Relaxed crystal structures

Er3InSe2 (Immm), relaxed in r2SCAN:
{"group": "Immm", "cell": {"a": 3.977, "b": 5.877, "c": 12.793}, "sites": [["Er", "2a", 0, 0, 0], ["Er", "4i", 0, 0, 0.3253], ["In", "2d", 0.5, 0, 0.5], ["Se", "4j", 0.5, 0, 0.1661]]}
